Relaxed structures: amorphous In62Al25Ga8Zn5 oxide

A learned potential made each cell by melting and quenching, and DFT then relaxed it at 0 K.

A cell of the glass, with its volume free (Al10Ga3In25O59Zn2), relaxed in r2SCAN+rVV10:
99
Lattice="10.7918 0 0 0 10.7918 0 0 0 10.7918" pbc="T T T"
Al 0.225 4.927 0.065
Al 10.031 9.946 0.1
In 1.536 1.554 0.238
In 7.675 8.327 0.18
In 9.373 2.281 0.259
O 3.196 2.939 0.353
O 5.069 5.082 0.505
O 5.995 0.795 0.615
In 5.367 2.847 0.579
O 7.638 6.347 0.808
O 7.428 3.589 0.914
In 2.998 5.105 0.885
O 10.563 0.54 0.987
O 0.35 3.378 1.048
O 9.58 8.587 1.086
O 3.846 9.76 1.073
Ga 3.195 8.066 1.323
O 0.282 6.016 1.429
In 5.931 6.509 2.063
O 1.636 8.554 2.162
O 1.85 1.034 2.276
O 8.958 2.203 2.308
O 6.576 8.539 2.284
In 5.455 10.43 2.349
O 3.915 6.873 2.541
O 4.851 2.494 2.62
Al 7.841 3.547 2.731
In 10.539 7.725 2.652
O 2.401 4.603 2.759
In 0.262 4.549 2.992
Ga 2.071 10.116 3.006
In 2.843 2.593 3.067
O 6.464 4.885 3.244
In 10.487 1.214 3.251
O 9.048 4.707 3.446
O 3.741 10.345 3.738
O 0.506 10.204 3.968
O 6.649 10.662 4.048
Zn 2.754 6.392 4.078
Zn 7.318 8.725 4.148
O 7.193 2.724 4.202
O 0.906 2.894 4.235
O 0.697 6.444 4.23
O 9.254 8.154 4.291
In 5.264 3.514 4.466
O 9.216 0.853 4.907
Al 7.516 1.16 4.872
In 7.776 5.336 4.959
O 3.649 2.167 5.114
O 3.605 4.82 5.123
O 6.62 7.088 5.199
Ga 3.697 0.366 5.398
In 9.934 9.746 5.546
O 3.259 7.502 5.716
Al 10.777 6.673 5.839
In 1.987 3.658 5.923
O 6.187 4.465 6.197
In 4.795 6.157 6.298
O 9.095 6.167 6.403
O 4.823 10.022 6.404
O 2.325 10.32 6.356
O 7.749 9.554 6.46
O 6.91 1.351 6.597
O 0.84 5.305 6.741
Al 3.397 8.917 6.712
O 0.016 8.145 6.838
Al 6.38 10.505 7.063
O 10.384 0.043 7.242
O 8.826 3.481 7.2
In 7.549 7.613 7.152
O 2.054 2.428 7.546
O 5.592 7.411 7.749
In 9.366 1.626 7.826
In 6.748 3.295 7.887
In 9.909 5.016 8.042
In 1.41 0.283 8.143
O 3.79 5.332 8.201
O 3.051 8.56 8.398
Al 10.297 8.208 8.583
In 2.165 6.604 8.737
O 6.013 10.518 8.79
O 8.588 7.92 8.915
In 3.213 3.317 8.981
O 7.02 5.105 9.063
O 0.123 6.618 9.109
O 5.207 2.778 9.181
O 0.015 1.843 9.421
O 7.905 1.924 9.388
In 5.277 6.314 9.515
O 0.241 9.494 9.518
O 2.801 0.522 9.634
In 4.274 9.716 9.778
O 1.707 4.737 9.891
Al 7 0.519 10.001
O 9.467 4.514 10.092
O 8.338 10.311 10.443
O 5.626 8.138 10.48
Al 7.812 4.947 10.618
O 3.066 6.965 10.648

A cell of the glass, with its volume free (Al10Ga3In25O59Zn2), relaxed in r2SCAN+rVV10:
99
Lattice="10.8272 0 0 0 10.8272 0 0 0 10.8272" pbc="T T T"
Ga 0.123 0.116 0.13
O 5.678 4.794 0.316
O 0.212 7.525 0.251
O 7.17 9.067 0.321
Al 7.86 10.629 0.431
O 5.039 7.516 0.472
Ga 10.01 6.011 0.715
O 2.313 1.66 0.912
In 8.951 2.704 0.901
O 2.521 4.588 1.002
O 10.437 4.24 1.124
Zn 6.96 7.485 1.291
O 3.751 10.137 1.51
O 2.687 7.386 1.605
O 5.438 2.736 1.73
Al 4.101 8.457 1.667
O 8.31 0.829 1.767
Zn 3.491 3.175 1.855
Al 6.157 4.604 2.038
O 0.431 10.545 2.02
In 0.573 8.305 2.206
O 7.732 3.692 2.269
O 10.454 6.313 2.527
O 7.08 6.212 2.7
O 9.343 8.752 2.796
In 2.062 0.822 2.895
O 4.711 5.113 3.028
O 0.995 2.922 3.127
Ga 0.082 4.544 3.2
O 4.888 8.263 3.238
In 2.872 6.274 3.349
In 9.451 10.807 3.295
In 5.556 1.797 3.601
O 3.535 2.237 3.624
Al 8.317 3.398 3.901
In 8.951 6.979 3.897
O 1.547 7.934 3.941
O 6.075 10.707 4.031
O 9.316 1.992 4.133
O 9.314 4.771 4.31
O 3.146 10.358 4.312
O 1.461 5.183 4.393
In 5.692 6.569 4.354
Al 4.69 9.596 4.369
O 6.776 3.088 4.72
In 2.102 3.178 4.971
O 7.304 7.863 5.039
O 1.182 0.996 5.082
O 3.73 6.786 5.254
O 9.205 10.447 5.32
In 7.218 9.949 5.722
In 1.222 7.137 5.788
Al 2.266 10.637 5.825
O 9.857 7.351 5.887
In 10.22 1.737 6.038
O 5.093 9.346 6.108
O 3.763 3.65 6.242
O 6.149 5.63 6.206
O 1.485 9.215 6.505
O 0.685 3.324 6.561
In 6.781 3.639 6.697
O 3.407 0.683 6.936
In 3.975 5.628 6.933
In 7.887 6.977 6.869
In 10.266 9.38 6.932
O 6.412 0.677 7.098
O 1.838 5.869 7.286
Al 4.883 10.613 7.344
O 8.597 2.628 7.397
O 8.189 9.321 7.627
O 10.213 0.511 7.741
Al 1.091 4.4 7.887
O 8.155 5.15 7.865
In 3.754 2.561 7.993
In 8.204 0.648 8.323
O 5.71 3.52 8.431
Al 9.067 3.852 8.633
O 10.55 8.117 8.616
O 6.914 7.415 8.732
O 4.66 5.998 8.863
O 2.3 3.685 8.977
O 4.571 9.996 8.953
O 10.634 4.406 9.087
In 4.927 8.067 9.241
In 6.741 5.441 9.494
O 2.733 7.614 9.595
Al 1.118 8.25 9.699
In 8.696 8.293 9.67
O 4.253 1.721 9.775
O 7.2 0.968 10.123
O 8.024 3.588 10.057
O 1.445 9.984 10.129
In 5.96 2.644 10.423
O 9.36 10.189 10.391
In 3.31 0.101 10.523
O 10.506 1.847 10.62
In 3.494 5.997 10.744
In 1.213 3.28 10.776
O 8.384 6.482 10.821

A cell of the glass, with its volume free (Al10Ga3In25O59Zn2), relaxed in r2SCAN+rVV10:
99
Lattice="10.7086 0 0 0 10.7086 0 0 0 10.7086" pbc="T T T"
O 4.251 0.82 0.105
O 2.224 2.474 0.176
In 9.285 6.802 0.294
O 7.464 0.82 0.4
O 10.648 5.141 0.407
Al 8.972 1.703 0.493
Al 4.751 5.333 0.825
In 4.271 9.514 0.782
O 10.356 0.744 0.942
O 5.198 3.584 1.056
O 3.014 5.48 1.133
In 7.566 9.508 1.146
O 7.853 5.139 1.185
Ga 1.939 7.052 1.205
In 3.577 2.216 1.661
O 8.714 2.711 1.87
O 0.772 9.265 1.877
O 5.55 6.431 1.951
In 9.93 4.332 2.15
O 8.192 7.575 2.057
O 3.268 8.153 2.066
In 6.732 3.013 2.348
O 5.761 9.215 2.36
Al 10.43 10.575 2.465
O 3.545 0.317 2.607
Al 7.239 6.067 2.683
O 0.935 6.364 2.652
O 8.793 10.165 2.891
O 0.912 3.465 3.015
Al 4.854 7.672 3.143
In 2.458 4.982 3.227
O 3.697 3.287 3.432
In 2.266 9.558 3.444
O 6.697 1.446 3.574
O 8.993 5.508 3.591
O 0.748 0.488 3.749
O 6.663 4.571 3.737
In 5.273 0.061 3.875
In 8.035 8.618 4.043
O 3.854 6.386 4.101
Al 0.516 2.187 4.203
O 6.446 7.212 4.174
O 9.516 2.394 4.483
In 10.677 6.451 4.517
O 4.187 8.964 4.513
O 1.504 8.197 4.9
Zn 8.19 0.899 5.006
Al 3.483 2.735 5.068
In 8.339 4.011 5.151
O 6.841 9.951 5.155
In 5.463 5.516 5.3
O 1.76 2.614 5.43
O 1.757 5.545 5.41
O 9.372 7.822 5.377
O 4.367 1.274 5.483
Ga 2.875 7.081 5.736
O 4.289 3.926 6.092
O 7.397 2.38 6.212
O 9.887 5.17 6.162
In 5.586 8.726 6.238
In 0.223 9.137 6.277
O 9.387 10.517 6.398
O 7.108 5.147 6.531
In 0.895 4.062 6.728
O 4.529 6.938 6.663
O 1.542 10.68 6.787
Zn 3.4 0.383 6.872
O 10.258 2.478 7.135
In 5.558 2.672 7.113
In 8.555 6.506 7.183
O 2.066 7.858 7.59
Al 0.487 1.072 7.669
O 7.077 8.053 7.678
O 4.346 9.574 7.691
O 10.134 7.866 7.914
In 8.485 1.999 8.016
O 7.241 0.322 8.118
O 4.229 1.55 8.343
In 8.618 9.518 8.292
O 1.615 2.159 8.524
O 1.123 5.092 8.518
Al 3.011 8.95 8.64
Ga 0.877 6.89 8.66
O 10.21 0.184 8.872
O 6.655 2.848 8.935
O 8.424 6.026 9.235
In 5.645 7.522 9.172
In 5.949 0.764 9.618
Al 2.879 1.379 9.579
O 2.263 10.305 9.569
O 9.292 2.843 9.871
In 0.682 3.569 9.939
O 5.496 5.631 9.944
In 7.301 4.475 9.988
O 3.727 8.025 9.954
O 6.094 9.279 10.293
O 0.902 7.596 10.412
O 9.055 8.864 10.4
In 0.365 9.792 10.483

A cell of the glass, with its volume free (Al10Ga4In24O59Zn2), relaxed in r2SCAN+rVV10:
99
Lattice="10.8576 0 0 0 10.8576 0 0 0 10.8576" pbc="T T T"
In 1.537 4.329 0.035
Zn 5.788 2.87 0.108
O 4.53 1.184 0.15
In 5.535 10.239 0.225
O 8.575 6.992 0.265
O 4.265 8.56 0.443
Ga 7.522 5.59 0.909
O 0.32 5.776 0.94
In 4.648 5.877 1.063
O 1.573 10.557 1.16
In 2.74 1.519 1.299
In 7.865 8.741 1.511
O 5.251 3.877 1.64
O 9.464 2.087 1.718
O 2.143 3.494 1.832
O 6.364 6.833 1.825
In 2.628 8.561 1.925
O 6.336 10.139 2.126
O 9.606 9.714 2.297
O 8.047 4.719 2.399
In 10.632 0.565 2.546
O 3.151 6.466 2.467
O 4.125 1.499 2.932
In 0.696 6.03 2.912
O 1.519 1.397 3.194
Al 5.007 3.01 3.152
O 1.017 8.107 3.212
In 8.469 2.916 3.382
Al 2.063 3.207 3.587
O 7.704 8.333 3.639
O 3.712 9.46 3.635
In 7.294 6.261 3.701
O 9.68 6.442 3.84
O 6.525 2.657 3.936
O 3.708 3.933 4.006
In 9.894 8.522 3.956
In 6.016 9.567 4.043
O 0.902 4.399 4.145
Ga 3.671 5.763 4.127
O 9.689 1.275 4.483
In 3.117 0.613 4.552
O 5.391 6.136 4.555
O 9.164 3.952 5.072
O 1.991 2.402 5.322
O 2.689 6.817 5.31
Ga 3.289 8.552 5.256
Al 9.396 5.634 5.414
In 10.807 2.789 5.554
O 6.894 10.678 5.6
Zn 6.359 1.799 5.674
O 4.471 1.747 5.846
O 7.852 6.385 5.774
O 5.089 8.684 5.835
O 9.749 9.065 5.912
O 2.457 10.034 5.972
In 8.977 0.235 6.321
O 10.657 6.223 6.461
In 5.847 6.738 6.49
Al 3.186 2.717 6.583
O 7.827 2.041 6.884
O 3.072 4.376 7.144
Al 10.245 7.856 7.104
O 0.106 0.408 7.203
In 1.84 6.16 7.203
Al 1.38 10.053 7.37
O 0.112 3.273 7.532
O 1.05 8.311 7.522
In 6.229 9.832 7.49
O 6.11 5.047 7.658
O 2.682 1.554 7.8
O 3.647 6.949 8.042
O 8.189 10.295 8.077
O 6.284 7.885 8.203
In 7.213 3.326 8.334
O 8.682 4.823 8.548
O 9.383 7.557 8.564
Al 10.347 4.432 8.667
In 4.372 4.899 8.735
In 0.723 1.69 8.807
O 4.738 10.369 8.919
O 5.108 2.835 9.003
O 0.763 5.604 9.041
In 7.616 6.571 9.021
O 1.901 10.269 9.105
Ga 3.865 1.369 9.202
In 3.407 8.476 9.378
Al 8.926 10.247 9.654
O 9.848 0.911 9.955
O 2.203 2.261 10.219
O 10.488 3.441 10.164
In 10.618 7.145 10.311
O 10.235 9.275 10.332
O 7.622 2.68 10.364
O 6.324 5.384 10.361
O 3.353 5.291 10.452
Al 1.015 9.761 10.552
O 7.511 9.804 10.599
Al 9.267 2.332 10.84
O 1.71 8.128 10.761

A cell of the glass, with its volume free (Al10Ga3In25O59Zn2), relaxed in r2SCAN+rVV10:
99
Lattice="10.8883 0 0 0 10.8883 0 0 0 10.8883" pbc="T T T"
O 6.818 2.597 0.081
O 6.408 8.031 0.106
In 8.629 1.592 0.368
O 9.123 5.545 0.385
O 10.076 0.123 0.636
Al 0.925 0.189 0.871
O 2.091 9.654 0.908
O 4.169 1.944 1.135
O 0.908 4.752 1.087
O 7.613 10.39 1.118
Ga 4.783 6.324 1.22
In 2.59 3.413 1.301
O 6.516 5.557 1.312
In 0.631 8.038 1.39
O 9.421 8.179 1.484
In 5.94 3.387 1.672
In 3.687 0.026 1.894
Al 9.281 9.944 1.88
O 1.68 1.321 2.038
O 4.161 4.703 1.966
In 6.354 8.942 2.033
O 4.456 7.908 2.161
O 8.125 2.17 2.344
In 8.502 6.412 2.254
O 0.204 9.962 2.566
O 1.314 7.017 3.029
O 10.658 3.163 3.149
Zn 0.802 4.981 3.136
O 5.434 10.569 3.056
O 7.103 7.579 3.361
Al 1.138 2.199 3.47
Al 8.977 3.18 3.508
O 2.356 3.46 3.529
O 8.576 10.137 3.549
O 5.702 2.713 3.604
O 8.506 4.849 3.563
In 3.162 7.673 3.729
O 2.814 9.917 3.732
In 7.148 0.967 3.825
Al 1.069 10.26 4.064
In 4.223 4.03 4.229
O 9.609 7.314 4.405
O 4.393 6.084 4.478
Ga 6.003 6.961 4.66
O 1.089 1.029 4.752
Al 9.222 9.024 4.785
O 8.506 2.295 4.945
O 0.69 5.376 5.02
In 4.561 10.299 5.045
Ga 0.49 7.219 5.152
O 0.085 9.376 5.233
Zn 8.975 5.626 5.332
O 6.298 0.408 5.64
O 2.24 7.92 5.565
O 5.104 8.369 5.575
O 3.562 1.057 5.905
O 7.125 6.18 5.913
O 4.743 3.832 6.22
Al 1.887 1.398 6.333
O 8.355 9.163 6.26
Al 8.786 2.744 6.615
In 5.343 1.909 6.656
O 9.518 4.335 6.664
In 3.598 7.217 7.016
In 0.687 4.837 7.057
O 0.135 7.167 7.077
O 1.353 2.835 7.202
In 6.112 4.908 7.32
In 6.985 7.957 7.298
O 9.638 1.45 7.446
O 7.188 2.843 7.404
In 0.928 9.197 7.375
O 1.373 0.275 7.53
O 2.553 5.59 7.729
In 8.593 10.574 7.846
O 5.377 6.773 7.951
O 2.841 8.759 8.217
O 6.644 9.742 8.216
O 5.14 1.831 8.727
O 8.231 6.94 8.683
O 10.154 9.397 8.688
In 0.349 1.752 8.795
In 10.213 7.268 9.056
Al 6.718 2.581 9.208
O 0.152 5.178 9.231
O 6.498 4.427 9.265
O 7.726 0.94 9.418
In 2.238 5.534 9.769
In 3.591 1.558 9.976
O 2.754 3.533 10.129
In 3.145 8.702 10.226
In 6.506 10.095 10.184
O 1.611 0.908 10.251
O 10.119 2.813 10.344
In 7.228 6.105 10.258
O 1.075 7.502 10.322
O 3.73 6.709 10.644
O 4.456 10.374 10.735
Al 10.457 4.491 10.781

A cell of the glass, with its volume free (Al10Ga3In25O59Zn2), relaxed in r2SCAN+rVV10:
99
Lattice="10.7718 0 0 0 10.7718 0 0 0 10.7718" pbc="T T T"
O 9.517 5.593 0.026
O 0.423 8.549 0.041
O 3.584 7.385 0.161
In 4.067 1.002 0.334
O 6.42 5.227 0.425
O 8.293 2.728 0.56
O 6.559 8.117 0.662
O 7.889 10.423 0.861
O 5.489 2.475 0.979
Zn 2.167 8.48 0.973
O 0.145 3.327 1.073
Al 9.381 4.125 1.067
In 9.92 9.748 1.179
In 4.999 6.488 1.29
O 3.506 4.88 1.648
In 7.13 1.377 1.879
O 5.496 10.543 2.004
In 1.226 1.877 2.179
Ga 7.02 9.209 2.22
O 3.235 1.187 2.336
O 8.829 8.339 2.275
O 1.063 6.63 2.438
O 0.544 10.599 2.47
In 4.906 3.644 2.653
O 9.285 4.691 2.744
O 3.073 9.021 2.693
Al 2.202 5.234 2.799
O 5.828 5.631 3.028
Al 3.998 10.505 2.985
In 9.804 6.751 3.202
O 1.519 3.699 3.313
O 6.983 2.761 3.408
O 7.867 10.725 3.553
O 6.269 8.439 3.784
O 10.015 1.806 3.889
Zn 7.683 4.491 3.923
In 1.863 7.956 3.974
O 3.014 6.128 4.113
Al 6.396 6.75 4.22
In 10.513 3.803 4.417
In 10.536 10.569 4.418
O 4.424 3.189 4.495
O 8.068 6.345 4.462
O 4.394 0.096 4.69
O 10.652 8.359 4.681
In 8.107 1.724 4.97
O 0.032 5.854 5.148
In 7.55 9.45 5.189
Al 4.759 1.77 5.354
O 8.548 3.675 5.644
Al 3.763 6.415 5.647
O 1.481 10.609 5.603
O 5.515 6.533 5.725
O 3.229 8.188 5.709
O 9.065 10.752 6.049
O 6.34 1.388 6.109
Ga 4.439 9.611 6.062
O 0.511 3.096 6.193
Al 9.996 7.086 6.216
O 8.429 7.99 6.473
O 3.724 1.999 6.732
O 6.147 9.378 6.734
In 1.622 1.506 6.839
O 3.008 5.589 6.946
In 1.151 4.792 7.134
In 1.801 9.188 7.195
In 6.69 7.195 7.389
O 10.751 8.213 7.477
O 10.107 5.81 7.645
O 3.65 10.163 7.628
In 8.704 4.096 7.702
In 9.415 9.731 7.907
In 6.211 0.762 8.103
Al 3.806 2.914 8.223
O 0.815 0.061 8.306
O 2.071 3.029 8.299
O 7.392 5.531 8.453
O 7.405 2.587 8.692
O 5.186 7.344 8.739
O 2.27 7.85 8.711
O 10.026 2.952 8.912
O 4.517 4.342 8.926
O 8.114 0.13 9.014
In 3.47 6.108 9.029
O 4.737 1.815 9.235
O 1.483 5.359 9.393
In 0.208 6.996 9.442
O 8.3 8.363 9.368
In 4.053 8.968 9.388
O 5.691 10.223 9.748
Ga 8.951 1.723 9.809
Al 1.234 0.278 10.034
In 0.995 3.453 10.022
In 6.145 3.588 10.007
Al 7.223 9.523 10.228
In 7.737 6.547 10.325
O 10.333 0.566 10.595
O 2.72 10.141 10.568
O 2.008 1.75 10.743
